Relaxed structures from a DFT study of atomic F adsorbed on fluorinated bixbyite In2O3(111), with 3.4 bridging F per nm²

They can include metastable forms and reference structures, such as a clean host or a free molecule. Learned potentials proposed many of the starting structures, and made any amorphous part.

A slab (F13In48O66, net moment 1 μB), relaxed in r2SCAN+rVV10 with the first 43 atoms held:
127
Lattice="14.3236 0 0 -7.1618 12.4046 0 0 0 26" pbc="T T F"
F 4.151 0.143 5.001
F 12.12 3.526 5
F 5.206 8.733 5
F -0.077 6.39 5.285
F 1.662 9.144 5.285
F -1.592 9.274 5.285
O 3.451 6.006 5.653
O -3.689 6.41 5.653
O 0.231 12.391 5.653
O 8.844 3.03 5.839
O 5.36 3.228 5.839
O 7.274 6.145 5.839
O 10.521 0.148 5.889
O 2.026 3.216 5.889
O 8.93 9.039 5.889
In -1.907 5.341 6.19
In 3.485 8.084 6.189
In -1.586 11.382 6.19
In 3.672 1.929 6.34
In 7.034 1.99 6.258
In 10.812 2.217 6.339
In 9.079 5.097 6.258
In 5.365 5.315 6.258
In 6.994 8.256 6.339
In -0.003 8.269 6.433
In 1.715 5.209 6.535
In -3.512 8.311 6.535
In 1.789 11.287 6.535
In 0.351 2.24 6.654
In -5.401 10.977 6.654
In 5.042 11.591 6.654
O 1.878 0.639 6.799
O 12.827 1.309 6.797
O 6.772 10.455 6.797
O -0.246 4.362 7.107
O 3.502 10.012 7.106
O -3.265 10.432 7.107
O 5.278 0.785 7.202
O 11.001 4.179 7.202
O 5.2 7.438 7.201
O -1.668 7.31 7.318
O 1.661 7.307 7.317
O -0.001 10.191 7.318
O 7.324 2.237 8.316
O 5.423 4.974 8.319
O 8.749 5.242 8.316
O 10.555 1.844 8.534
O 7.436 8.213 8.535
O 3.485 2.338 8.573
O 1.948 4.863 8.728
O -3.909 8.284 8.703
O 1.956 11.646 8.714
O 0.295 2.015 8.831
O -5.579 11.119 8.826
O 5.25 11.639 8.828
In 12.536 1.345 9.142
In 6.864 10.174 9.145
In 2.059 0.846 9.16
In 5.383 1.289 9.248
In 10.515 4.057 9.211
In 5.551 7.05 9.212
In 0.004 4.131 9.304
In 7.198 4.164 9.275
In -3.586 10.319 9.305
In 3.563 10.334 9.305
In 8.754 1.212 9.467
In 3.829 4.204 9.522
In 1.783 6.915 9.475
In 8.899 7 9.466
In -2.056 7.393 9.468
In 0.26 10.497 9.478
O -0.296 6.239 9.788
O 1.892 9.015 9.782
O -1.607 9.517 9.797
O -1.916 3.394 9.933
O 5.157 9.018 9.932
O -3.288 12.319 9.913
O 6.854 0.062 10.141
O 10.844 5.941 10.133
O 3.755 6.363 10.179
O 5.669 3.152 10.285
O 8.9 3.347 10.367
O 7.004 6.033 10.374
O 12.621 0.944 11.27
O 1.658 0.958 11.295
O 7.14 10.476 11.279
O 9.094 0.858 11.471
O 0.272 3.931 11.502
O 9.026 7.489 11.466
O -3.908 10.169 11.52
O 3.612 10.662 11.506
O 3.435 3.972 11.621
O 1.481 6.976 11.814
O -1.866 7.611 11.839
O 0.371 10.225 11.799
F 4.59 1.558 11.991
In -0.348 6.021 11.977
In 2.095 9.099 11.969
In -1.761 9.668 11.986
In -1.704 3.04 12.096
In 5.344 9.403 12.098
In 7.128 12.401 12.135
In -3.749 12.246 12.154
In 7.264 0.041 12.326
In 5.51 3.384 12.346
In -3.663 6.35 12.327
In 10.808 0.173 12.438
In 9.022 2.977 12.448
In 3.471 6.058 12.36
In 7.331 6.343 12.445
In 1.836 2.926 12.49
In 8.721 9.296 12.456
O -2.013 5.035 12.743
O 3.768 8.141 12.759
O -1.809 11.552 12.817
O 7.129 2.188 12.917
O 8.98 5.071 12.874
O 5.493 5.371 12.914
O 10.907 2.239 13.02
O 6.91 8.333 13.023
F -0.072 1.889 13.299
F -5.634 11.354 13.336
F 5.475 11.507 13.311
F 2.079 4.833 13.62
F -4.154 8.114 13.649
F 1.911 11.915 13.627
O 2.912 1.494 13.667
